Relaxed structures: ZrS2 on GaSe

In the stack, the two sheets are strained by up to about 3% to share a cell.

The stack (Ga14S14Se14Zr7), relaxed in r2SCAN+rVV10:
49
Lattice="9.8286 0 0 -4.9143 8.5118 0 0 0 25.0832" pbc="T T F"
Se 4.213 0.81 6.99
Se 0.702 2.026 6.991
Se 7.021 3.243 6.99
Se 3.509 4.458 6.99
Se 0 5.674 6.989
Se -3.51 6.89 6.991
Se 2.808 8.107 6.991
Ga 0 0 8.169
Ga 6.319 1.219 8.166
Ga 2.811 2.43 8.166
Ga -0.702 3.649 8.167
Ga 5.614 4.863 8.166
Ga 2.105 6.079 8.167
Ga -1.403 7.295 8.167
Ga 6.319 1.221 10.592
Ga 2.813 2.428 10.592
Ga -0.702 3.648 10.591
Ga 5.612 4.863 10.592
Ga 2.105 6.081 10.591
Ga -1.405 7.296 10.593
Ga -4.914 8.511 10.595
Se 4.212 0.81 11.775
Se 0.708 2.027 11.769
Se 7.021 3.24 11.773
Se 3.51 4.462 11.769
Se -0.002 5.673 11.761
Se -3.512 6.887 11.775
Se 2.805 8.11 11.772
S 5.929 0.981 15.213
S -0.396 2.197 15.217
S 3.114 3.408 15.219
S 6.629 4.633 15.215
S 0.313 5.846 15.227
S 3.823 7.058 15.214
S -2.498 8.277 15.213
Zr 0.31 0.17 16.641
Zr 3.819 1.386 16.641
Zr 7.33 2.602 16.644
Zr 1.014 3.817 16.642
Zr 4.523 5.036 16.642
Zr -1.796 6.25 16.642
Zr 1.714 7.467 16.642
S 8.031 0.575 18.067
S 1.715 1.791 18.068
S 5.225 3.007 18.065
S -1.096 4.223 18.067
S 2.418 5.438 18.067
S 5.927 6.656 18.068
S -0.392 7.873 18.066
